Relaxed crystal structures

Ta7C (P63/mmc), relaxed in r2SCAN:
{"group": "P6_3/mmc", "cell": {"a": 2.986, "c": 35.003}, "sites": [["Ta", "2c", "1/3", "2/3", 0.25], ["Ta", "4f", "1/3", "2/3", 0.108], ["Ta", "4f", "1/3", "2/3", 0.537], ["Ta", "4f", "1/3", "2/3", 0.6791], ["C", "2a", 0, 0, 0]]}

Ta7C (C2/m), relaxed in r2SCAN:
{"group": "C2/m", "cell": {"a": 9.967, "b": 4.555, "c": 5.893, "beta": 92.26}, "sites": [["C", "2a", 0, 0, 0], ["Ta", "2b", 0, 0.5, 0], ["Ta", "4i", 0.088, 0, 0.3242], ["Ta", "4i", 0.2012, 0, 0.8547], ["Ta", "4i", 0.3614, 0, 0.4236]]}

Ta7C (C2/m), relaxed in r2SCAN:
{"group": "C2/m", "cell": {"a": 33.963, "b": 3.234, "c": 4.843, "beta": 92.65}, "sites": [["C", "4i", 0.2882, 0, -0.0242], ["Ta", "4i", 0.7571, 0, 0.7453], ["Ta", "4i", 0.8233, 0, 0.1934], ["Ta", "4i", 0.3319, 0, 0.6772], ["Ta", "4i", 0.3967, 0, 0.2153], ["Ta", "4i", 0.898, 0, 0.7164], ["Ta", "4i", 0.966, 0, 0.2388], ["Ta", "4i", 0.4652, 0, 0.7401]]}

Ta7C (C2/m), relaxed in r2SCAN:
{"group": "C2/m", "cell": {"a": 10.513, "b": 3.237, "c": 15.68, "beta": 96.25}, "sites": [["C", "4i", 0.719, 0, 0.0776], ["Ta", "4i", 0.3557, 0, 0.0519], ["Ta", "4i", 0.0876, 0, 0.1139], ["Ta", "4i", 0.8064, 0, 0.2066], ["Ta", "4i", 0.5149, 0, 0.2597], ["Ta", "4i", 0.219, 0, 0.3322], ["Ta", "4i", 0.934, 0, 0.3964], ["Ta", "4i", 0.6444, 0, 0.4659]]}

Ta7C (C2/m), relaxed in r2SCAN:
{"group": "C2/m", "cell": {"a": 4.986, "b": 3.215, "c": 16.68, "beta": 97.17}, "sites": [["C", "2a", 0, 0, 0], ["Ta", "4i", 0.3696, 0, 0.077], ["Ta", "4i", 0.893, 0, 0.2231], ["Ta", "4i", 0.4424, 0, 0.3608], ["Ta", "2c", 0, 0, 0.5]]}

Ta7C (C2/m), relaxed in r2SCAN:
{"group": "C2/m", "cell": {"a": 102.465, "b": 3.207, "c": 4.83, "beta": 90.88}, "sites": [["C", "4i", 0.2631, 0, -0.0014], ["C", "4i", 0.7891, 0, -0.0055], ["C", "4i", 0.315, 0, 0.9725], ["Ta", "4i", 0.754, 0, 0.7457], ["Ta", "4i", 0.7722, 0, 0.25], ["Ta", "4i", 0.2801, 0, 0.7407], ["Ta", "4i", 0.2989, 0, 0.2417], ["Ta", "4i", 0.8058, 0, 0.7288], ["Ta", "4i", 0.8258, 0, 0.1953], ["Ta", "4i", 0.3302, 0, 0.6736], ["Ta", "4i", 0.351, 0, 0.2019], ["Ta", "4i", 0.8517, 0, 0.7035], ["Ta", "4i", 0.8742, 0, 0.2119], ["Ta", "4i", 0.374, 0, 0.7124], ["Ta", "4i", 0.397, 0, 0.2192], ["Ta", "4i", 0.8969, 0, 0.7197], ["Ta", "4i", 0.9198, 0, 0.2261], ["Ta", "4i", 0.4199, 0, 0.7261], ["Ta", "4i", 0.4428, 0, 0.2332], ["Ta", "4i", 0.9428, 0, 0.733], ["Ta", "4i", 0.9657, 0, 0.2398], ["Ta", "4i", 0.4657, 0, 0.7398], ["Ta", "4i", 0.4885, 0, 0.2466], ["Ta", "4i", 0.9886, 0, 0.7466]]}

Ta7C (C2/m), relaxed in r2SCAN:
{"group": "C2/m", "cell": {"a": 10.677, "b": 3.219, "c": 46.33, "beta": 95.39}, "sites": [["C", "4i", 0.3131, 0, 0.026], ["C", "4i", 0.9366, 0, 0.078], ["C", "4i", 0.5557, 0, 0.1303], ["Ta", "4i", 0.671, 0, 0.0198], ["Ta", "4i", 0.955, 0, 0.0326], ["Ta", "4i", 0.294, 0, 0.0717], ["Ta", "4i", 0.5801, 0, 0.0858], ["Ta", "4i", 0.912, 0, 0.1236], ["Ta", "4i", 0.1972, 0, 0.1408], ["Ta", "4i", 0.51, 0, 0.1744], ["Ta", "4i", 0.8158, 0, 0.1913], ["Ta", "4i", 0.1349, 0, 0.2159], ["Ta", "4i", 0.4398, 0, 0.2376], ["Ta", "4i", 0.7495, 0, 0.261], ["Ta", "4i", 0.0588, 0, 0.284], ["Ta", "4i", 0.3693, 0, 0.3064], ["Ta", "4i", 0.6786, 0, 0.3293], ["Ta", "4i", 0.9876, 0, 0.3521], ["Ta", "4i", 0.2974, 0, 0.3749], ["Ta", "4i", 0.6072, 0, 0.3976], ["Ta", "4i", 0.9168, 0, 0.4204], ["Ta", "4i", 0.226, 0, 0.4431], ["Ta", "4i", 0.5358, 0, 0.4659], ["Ta", "4i", 0.8453, 0, 0.4886]]}

Ta7C (P-1), relaxed in r2SCAN:
{"group": "P-1", "cell": {"a": 5.442, "b": 4.819, "c": 30.369, "alpha": 91, "beta": 92.11, "gamma": 90.84}, "sites": [["C", "2i", 0.2544, -0.0025, 0.0256], ["C", "2i", 0.7579, -0.0073, 0.0765], ["C", "2i", 0.2586, -0.0158, 0.1275], ["Ta", "2i", 0.5926, 0.2532, 0.0282], ["Ta", "2i", 0.9156, 0.7443, 0.0237], ["Ta", "2i", 0.0999, 0.2458, 0.0799], ["Ta", "2i", 0.4227, 0.74, 0.075], ["Ta", "2i", 0.6107, 0.2175, 0.1347], ["Ta", "2i", 0.9265, 0.7196, 0.1235], ["Ta", "2i", 0.1066, 0.2081, 0.1848], ["Ta", "2i", 0.3946, 0.6854, 0.1727], ["Ta", "2i", 0.5728, 0.2216, 0.2346], ["Ta", "2i", 0.8465, 0.7196, 0.2139], ["Ta", "2i", 0.0391, 0.23, 0.2818], ["Ta", "2i", 0.3039, 0.7252, 0.2602], ["Ta", "2i", 0.5056, 0.2348, 0.3278], ["Ta", "2i", 0.7717, 0.7342, 0.3043], ["Ta", "2i", 0.9705, 0.2379, 0.3737], ["Ta", "2i", 0.2358, 0.7365, 0.3505], ["Ta", "2i", 0.4357, 0.2416, 0.4195], ["Ta", "2i", 0.7028, 0.7404, 0.3964], ["Ta", "2i", 0.9004, 0.2458, 0.4653], ["Ta", "2i", 0.1683, 0.7431, 0.4427], ["Ta", "2i", 0.6341, 0.7486, 0.4886]]}

Ta7C (C2/m), relaxed in r2SCAN:
{"group": "C2/m", "cell": {"a": 10.737, "b": 3.211, "c": 76.587, "beta": 89.64}, "sites": [["C", "4i", 0.3022, 0, 0.0156], ["C", "4i", 0.9069, 0, 0.0469], ["C", "4i", 0.5126, 0, 0.0781], ["C", "4i", 0.116, 0, 0.1093], ["C", "4i", 0.7147, 0, 0.1406], ["Ta", "4i", 0.6638, 0, 0.0122], ["Ta", "4i", 0.9404, 0, 0.019], ["Ta", "4i", 0.2685, 0, 0.0435], ["Ta", "4i", 0.5449, 0, 0.0503], ["Ta", "4i", 0.8737, 0, 0.0747], ["Ta", "4i", 0.1507, 0, 0.0817], ["Ta", "4i", 0.4766, 0, 0.1058], ["Ta", "4i", 0.7556, 0, 0.1137], ["Ta", "4i", 0.0742, 0, 0.1368], ["Ta", "4i", 0.3515, 0, 0.1467], ["Ta", "4i", 0.6505, 0, 0.1673], ["Ta", "4i", 0.9485, 0, 0.1773], ["Ta", "4i", 0.2573, 0, 0.1922], ["Ta", "4i", 0.5527, 0, 0.2053], ["Ta", "4i", 0.8526, 0, 0.2193], ["Ta", "4i", 0.1519, 0, 0.2331], ["Ta", "4i", 0.4528, 0, 0.2466], ["Ta", "4i", 0.7525, 0, 0.2604], ["Ta", "4i", 0.0518, 0, 0.2741], ["Ta", "4i", 0.3518, 0, 0.2878], ["Ta", "4i", 0.6518, 0, 0.3015], ["Ta", "4i", 0.9517, 0, 0.3152], ["Ta", "4i", 0.251, 0, 0.3289], ["Ta", "4i", 0.551, 0, 0.3426], ["Ta", "4i", 0.851, 0, 0.3562], ["Ta", "4i", 0.1508, 0, 0.3699], ["Ta", "4i", 0.4505, 0, 0.3836], ["Ta", "4i", 0.7505, 0, 0.3973], ["Ta", "4i", 0.0506, 0, 0.411], ["Ta", "4i", 0.3505, 0, 0.4247], ["Ta", "4i", 0.6504, 0, 0.4384], ["Ta", "4i", 0.9504, 0, 0.4521], ["Ta", "4i", 0.2504, 0, 0.4658], ["Ta", "4i", 0.5502, 0, 0.4795], ["Ta", "4i", 0.85, 0, 0.4932]]}

Ta7C (C2/m), relaxed in r2SCAN:
{"group": "C2/m", "cell": {"a": 10.456, "b": 3.247, "c": 7.886, "beta": 94.03}, "sites": [["C", "2a", 0, 0, 0], ["Ta", "4i", 0.3676, 0, 0.0685], ["Ta", "4i", 0.0897, 0, 0.247], ["Ta", "4i", 0.7953, 0, 0.3663], ["Ta", "2d", 0.5, 0, 0.5]]}

Ta7C (C2/m), relaxed in r2SCAN:
{"group": "C2/m", "cell": {"a": 32.772, "b": 3.246, "c": 7.58, "beta": 100.84}, "sites": [["Ta", "2a", 0, 0, 0], ["Ta", "4i", 0.0532, 0, 0.3734], ["Ta", "4i", 0.1008, 0, 0.8211], ["Ta", "4i", 0.1473, 0, 0.2685], ["Ta", "4i", 0.1926, 0, 0.7011], ["Ta", "4i", 0.2388, 0, 0.1397], ["Ta", "4i", 0.2843, 0, 0.5789], ["Ta", "4i", 0.3308, 0, 0.0171], ["Ta", "4i", 0.3762, 0, 0.4512], ["Ta", "4i", 0.4178, 0, 0.9083], ["Ta", "4i", 0.4722, 0, 0.3186], ["C", "2c", 0, 0, 0.5], ["C", "4i", 0.4747, 0, 0.8062]]}
